Relaxed structures: AuAl with Pt on 1 of 12 Au sites and Pb on 4 of 12 Al sites

The cell and atoms relaxed within their starting symmetry. The learned potential PET-MAD chose the sites of any additives.

The crystal (Al8Au11Pb4Pt), relaxed in r2SCAN:
24
Lattice="7.5595 0.0968 0.2395 -1.7824 7.1191 -0.0793 -1.9716 -4.097 8.7785" pbc="T T T"
Al 0.936 6.056 0.997
Au 2.789 4.248 1.172
Al 1.184 2.241 1.415
Pb 5.695 3.498 1.534
Au 3.61 1.336 1.597
Pb 6.144 -0.221 1.88
Au 1.39 0.087 2.983
Au 0.525 4.366 2.966
Pb 3.327 4.732 4.283
Au -1.67 3.098 4.38
Al 0.782 2.219 4.456
Au -0.863 0.217 4.738
Pb 3.814 1.059 4.664
Al 0.974 -1.601 4.975
Au 2.252 2.924 6.444
Au 3.26 -1.241 6.509
Al -2.232 3.54 6.767
Al -1.989 -0.42 7.017
Au -0.386 1.675 7.285
Pt 0.402 -1.278 7.373
Al 2.033 0.678 7.703
Al 2.159 -3.041 7.965
Au 4.339 1.671 8.385
Au 5.219 -2.512 8.555
